Relaxed surfaces of Cu3AsS4 (Pmn21)

Miller indices refer to the conventional cell with roughly a = 7.4 Å, b = 6.4 Å, c = 6.1 Å. A slab's termination, or an adsorbate's site, needn't be the most stable one. Unless it was free, the lattice is the bulk crystal's, which may come from another functional.

A (110) slab with H added as an adsorbate (4 As, 12 Cu, 1 H and 16 S atoms), relaxed in RPBE with the first 20 atoms held:
33
Lattice="6.2577 0 0 0 10.0147 0 0 0 23.1702" pbc="T T F"
S 3.914 9.438 5.821
S 0.808 7.05 6.236
Cu 6.04 9.064 6.43
Cu 2.935 7.599 6.703
S 3.9 2.855 7.009
S 0.84 0.829 7.317
As 3.177 0.784 7.472
Cu 6.033 2.762 7.661
S 3.997 6.32 8.198
As 0.047 6.434 8.276
Cu 3.216 4.197 8.749
S 0.875 4.341 8.786
Cu 6.243 0.057 9.358
S 3.941 0.028 9.549
Cu 3.166 7.834 9.778
S 0.837 7.919 9.843
S 3.966 3.539 10.827
Cu 0.038 3.625 10.892
S 0.812 1.416 11.121
Cu 3.115 1.386 11.312
S 3.971 7.026 11.838
Cu 0.034 7.149 11.907
S 0.894 5.068 12.485
As 3.268 4.913 12.568
Cu 3.014 8.698 12.993
As 0.16 0.634 13.199
S 4.063 0.632 13.332
S 0.858 8.553 13.562
Cu 6.227 3.947 14.207
Cu 3.223 2.307 14.61
S 1.021 1.966 14.814
S 4.436 3.931 15.615
H 4.997 3.159 16.583

A (110) slab (4 As, 12 Cu and 16 S atoms), relaxed in RPBE with the first 20 atoms held:
32
Lattice="6.2577 0 0 0 10.0147 0 0 0 23.1702" pbc="T T F"
S 3.914 9.438 5.821
S 0.808 7.05 6.236
Cu 6.04 9.064 6.43
Cu 2.935 7.599 6.703
S 3.9 2.855 7.009
S 0.84 0.829 7.317
As 3.177 0.784 7.472
Cu 6.033 2.762 7.661
S 3.997 6.32 8.198
As 0.047 6.434 8.276
Cu 3.216 4.197 8.749
S 0.875 4.341 8.786
Cu 6.243 0.057 9.358
S 3.941 0.028 9.549
Cu 3.166 7.834 9.778
S 0.837 7.919 9.843
S 3.966 3.539 10.827
Cu 0.038 3.625 10.892
S 0.812 1.416 11.121
Cu 3.115 1.386 11.312
S 4.005 7.115 11.886
Cu 0.092 7.262 11.924
As 3.179 5.023 12.396
S 0.872 5.137 12.472
Cu 2.903 8.694 13.011
As 0.05 0.66 13.198
S 3.97 0.611 13.354
S 0.771 8.602 13.666
Cu 6.067 3.857 13.965
Cu 2.91 2.391 14.24
S 3.939 4.405 14.435
S 0.786 2.018 14.853

A (110) slab with H added as an adsorbate (4 As, 12 Cu, 1 H and 16 S atoms), relaxed in r2SCAN with the first 16 atoms held:
33
Lattice="6.1271 0 0 0 9.7677 0 0 0 22.9354" pbc="T T F"
S 3.832 9.207 5.8
S 0.785 6.848 6.204
Cu 5.919 8.837 6.419
Cu 2.866 7.41 6.684
S 3.813 2.807 6.968
S 0.836 0.821 7.25
As 3.11 0.777 7.411
Cu 5.9 2.693 7.641
S 3.928 6.15 8.124
As 0.048 6.273 8.209
Cu 3.135 4.102 8.698
S 0.861 4.24 8.735
Cu 6.109 0.083 9.249
S 3.854 0.041 9.44
Cu 3.097 7.642 9.647
S 0.822 7.744 9.719
S 3.835 3.523 10.743
Cu 6.106 3.545 10.79
S 0.831 1.417 10.947
Cu 3.098 1.394 11.138
S 3.87 6.899 11.682
Cu 6.126 7.024 11.722
S 0.826 4.999 12.323
As 3.153 4.851 12.462
Cu 2.958 8.569 12.78
As 0.174 0.681 12.988
S 4.01 0.692 13.134
S 0.838 8.396 13.349
Cu 6.03 3.93 14.01
Cu 3.167 2.325 14.385
S 1 1.986 14.567
H 3.674 4.852 15.435
S 4.428 3.741 15.532

A (110) slab with H added as an adsorbate (4 As, 12 Cu, 1 H and 16 S atoms, net moment 1 μB), relaxed in r2SCAN with the first 16 atoms held:
33
Lattice="6.1271 0 0 0 9.7677 0 0 0 22.9354" pbc="T T F"
S 3.832 9.207 5.8
S 0.785 6.848 6.204
Cu 5.919 8.837 6.419
Cu 2.866 7.41 6.684
S 3.813 2.807 6.968
S 0.836 0.821 7.25
As 3.11 0.777 7.411
Cu 5.9 2.693 7.641
S 3.928 6.15 8.124
As 0.048 6.273 8.209
Cu 3.135 4.102 8.698
S 0.861 4.24 8.735
Cu 6.109 0.083 9.249
S 3.854 0.041 9.44
Cu 3.097 7.642 9.647
S 0.822 7.744 9.719
S 3.88 3.425 10.714
Cu 0.008 3.487 10.74
S 0.765 1.368 11.009
Cu 3.012 1.317 11.176
Cu 0.076 6.892 11.666
S 3.965 6.93 11.665
As 3.128 4.893 12.223
S 0.875 4.895 12.283
Cu 3.122 8.466 12.961
As 6.126 0.719 13.138
S 3.818 0.738 13.24
S 1.001 8.062 13.391
Cu 5.921 3.805 13.842
Cu 2.748 2.438 14.184
S 3.839 4.388 14.256
H 0.642 7.734 14.649
S 0.685 2.054 14.835

A (110) slab (4 As, 12 Cu and 16 S atoms), relaxed in r2SCAN with the first 16 atoms held:
32
Lattice="6.1271 0 0 0 9.7677 0 0 0 22.9354" pbc="T T F"
S 3.832 9.207 5.8
S 0.785 6.848 6.204
Cu 5.919 8.837 6.419
Cu 2.866 7.41 6.684
S 3.813 2.807 6.968
S 0.836 0.821 7.25
As 3.11 0.777 7.411
Cu 5.9 2.693 7.641
S 3.928 6.15 8.124
As 0.048 6.273 8.209
Cu 3.135 4.102 8.698
S 0.861 4.24 8.735
Cu 6.109 0.083 9.249
S 3.854 0.041 9.44
Cu 3.097 7.642 9.647
S 0.822 7.744 9.719
S 3.886 3.445 10.717
Cu 0.033 3.548 10.79
S 0.789 1.381 10.995
Cu 3.046 1.336 11.183
S 3.923 6.945 11.703
Cu 0.071 7.087 11.738
As 3.11 4.915 12.228
S 0.862 5.038 12.318
Cu 2.839 8.495 12.798
As 0.048 0.646 13.025
S 3.902 0.602 13.187
S 0.751 8.384 13.469
Cu 5.925 3.777 13.757
Cu 2.855 2.351 14.023
S 3.845 4.341 14.233
S 0.767 1.982 14.64

A (110) slab (4 As, 12 Cu and 16 S atoms), relaxed in HSE06+D4 with the first 16 atoms held:
32
Lattice="6.1271 0 0 0 9.7677 0 0 0 22.9354" pbc="T T F"
S 3.832 9.207 5.8
S 0.785 6.848 6.204
Cu 5.919 8.837 6.419
Cu 2.866 7.41 6.684
S 3.813 2.807 6.968
S 0.836 0.821 7.25
As 3.11 0.777 7.411
Cu 5.9 2.693 7.641
S 3.928 6.15 8.124
As 0.048 6.273 8.209
Cu 3.135 4.102 8.698
S 0.861 4.24 8.735
Cu 6.109 0.083 9.249
S 3.854 0.041 9.44
Cu 3.097 7.642 9.647
S 0.822 7.744 9.719
S 3.881 3.469 10.739
Cu 0.041 3.552 10.795
S 0.776 1.362 11.023
Cu 3.053 1.347 11.168
S 3.931 6.9 11.691
Cu 0.08 7.069 11.728
As 3.134 4.919 12.211
S 0.939 5.044 12.289
Cu 2.86 8.464 12.808
As 0.066 0.634 12.998
S 3.972 0.582 13.141
S 0.746 8.399 13.454
Cu 5.949 3.787 13.729
Cu 2.891 2.336 13.982
S 3.845 4.37 14.191
S 0.772 1.948 14.584

A (110) slab with H added as an adsorbate (4 As, 12 Cu, 1 H and 16 S atoms), relaxed in HSE06+D4 with the first 16 atoms held:
33
Lattice="6.1271 0 0 0 9.7677 0 0 0 22.9354" pbc="T T F"
S 3.832 9.207 5.8
S 0.785 6.848 6.204
Cu 5.919 8.837 6.419
Cu 2.866 7.41 6.684
S 3.813 2.807 6.968
S 0.836 0.821 7.25
As 3.11 0.777 7.411
Cu 5.9 2.693 7.641
S 3.928 6.15 8.124
As 0.048 6.273 8.209
Cu 3.135 4.102 8.698
S 0.861 4.24 8.735
Cu 6.109 0.083 9.249
S 3.854 0.041 9.44
Cu 3.097 7.642 9.647
S 0.822 7.744 9.719
S 3.83 3.542 10.757
Cu 6.103 3.566 10.796
S 0.815 1.411 10.96
Cu 3.098 1.411 11.127
S 3.868 6.87 11.677
Cu 6.118 7.037 11.71
S 0.883 5.028 12.288
As 3.159 4.863 12.436
Cu 2.97 8.554 12.783
As 0.172 0.692 12.952
S 4.066 0.687 13.1
S 0.825 8.436 13.342
Cu 6.022 3.99 13.957
Cu 3.171 2.317 14.357
S 0.972 1.984 14.505
H 3.644 4.884 15.373
S 4.416 3.787 15.473
